Relaxed structures: Ca2Ag

One point defect at a time was put into Ca2Ag: Ca-on-Ag antisite; Ca interstitial. The perfect cell has 24 atoms. Its lattice was held, and the atoms relaxed.

A neutral Ca-on-Ag antisite in Ca2Ag (Pnma), 24-atom cell, relaxed in r2SCAN:
24
Lattice="-6.2004 4.3941 0 6.2004 4.3941 0 0 -4.3941 -14.6089" pbc="T T T"
Ag -3.975 -1.097 -14.32
Ag 2.225 -1.1 -14.32
Ca -0.708 -0.866 -12.972
Ca -0.708 3.063 -12.972
Ca -3.99 1.099 -12.183
Ca 2.275 1.099 -11.956
Ca 5.369 1.099 -9.758
Ca -0.886 1.099 -9.653
Ca -3.954 3.282 -8.685
Ca 2.246 3.309 -8.685
Ag -0.884 -1.107 -7.574
Ag -0.884 3.305 -7.574
Ag 0.812 1.099 -7.027
Ag 0.828 5.493 -7.036
Ca 3.86 1.099 -6.002
Ca -2.3 1.099 -5.883
Ca -5.392 3.276 -4.899
Ca 0.808 3.315 -4.899
Ca 3.933 3.095 -2.681
Ca -2.267 3.496 -2.681
Ca 1.043 1.099 -1.605
Ca 0.714 5.493 -1.415
Ag -2.255 5.493 -0.283
Ca 4.09 5.493 -0.246

A neutral Ca-on-Ag antisite in Ca2Ag (Pnma), 24-atom cell, relaxed in PBEsol:
24
Lattice="-6.0968 4.3641 0 6.0968 4.3641 0 0 -4.3641 -14.3492" pbc="T T T"
Ag -3.907 -1.104 -14.066
Ag 2.189 -1.078 -14.066
Ca -0.72 -0.836 -12.73
Ca -0.72 3.018 -12.73
Ca -3.967 1.091 -11.982
Ca 2.225 1.091 -11.756
Ca 5.264 1.091 -9.586
Ca -0.892 1.091 -9.484
Ca -3.896 3.265 -8.537
Ca 2.2 3.282 -8.537
Ag -0.872 -1.101 -7.445
Ag -0.872 3.283 -7.445
Ag 0.796 1.091 -6.896
Ag 0.817 5.455 -6.912
Ca 3.798 1.091 -5.885
Ca -2.258 1.091 -5.781
Ca -5.291 3.25 -4.812
Ca 0.805 3.297 -4.812
Ca 3.884 3.077 -2.616
Ca -2.212 3.47 -2.616
Ca 1.047 1.091 -1.6
Ca 0.726 5.455 -1.391
Ag -2.219 5.455 -0.28
Ca 4.075 5.455 -0.224

A neutral Ca interstitial in Ca2Ag (Pnma), 24-atom cell, relaxed in r2SCAN:
25
Lattice="-6.2004 4.3941 0 6.2004 4.3941 0 0 -4.3941 -14.6089" pbc="T T T"
Ag 3.972 1.099 -14.603
Ag -3.921 -1.126 -14.278
Ag 2.279 -1.071 -14.278
Ca -0.873 -0.932 -13.113
Ca -0.873 3.129 -13.113
Ca -3.942 1.099 -12.116
Ca 2.225 1.099 -12.101
Ca 5.378 1.099 -9.898
Ca -0.862 1.099 -9.752
Ca 2.286 3.24 -8.771
Ca -3.914 3.351 -8.771
Ag -0.787 -1.047 -7.726
Ag -0.787 3.245 -7.726
Ag 0.911 5.493 -7.313
Ag 0.9 1.099 -6.757
Ca 3.986 1.099 -6.337
Ca -2.261 1.099 -5.946
Ca -5.537 2.971 -4.989
Ca 0.664 3.62 -4.989
Ca 2.247 1.099 -3.514
Ca -2.007 2.992 -2.355
Ca 4.194 3.599 -2.355
Ca 0.854 5.493 -1.427
Ca 0.671 1.099 -0.732
Ag -2.339 5.493 -0.535

A neutral Ca interstitial in Ca2Ag (Pnma), 24-atom cell, relaxed in PBEsol:
25
Lattice="-6.0968 4.3641 0 6.0968 4.3641 0 0 -4.3641 -14.3492" pbc="T T T"
Ag 3.888 1.091 -14.326
Ag -3.876 -1.116 -14.015
Ag 2.221 -1.067 -14.015
Ca -0.868 -0.922 -12.885
Ca -0.868 3.104 -12.885
Ca -3.886 1.091 -11.908
Ca 2.174 1.091 -11.872
Ca 5.293 1.091 -9.727
Ca -0.859 1.091 -9.588
Ca 2.259 3.203 -8.62
Ca -3.838 3.343 -8.62
Ag -0.756 -1.04 -7.597
Ag -0.756 3.222 -7.597
Ag 0.923 5.455 -7.192
Ag 0.896 1.091 -6.625
Ca 3.944 1.091 -6.234
Ca -2.206 1.091 -5.857
Ca -5.427 2.942 -4.889
Ca 0.669 3.604 -4.889
Ca 2.234 1.091 -3.46
Ca -1.993 2.958 -2.308
Ca 4.104 3.588 -2.308
Ca 0.818 5.455 -1.386
Ca 0.642 1.091 -0.731
Ag -2.31 5.455 -0.527
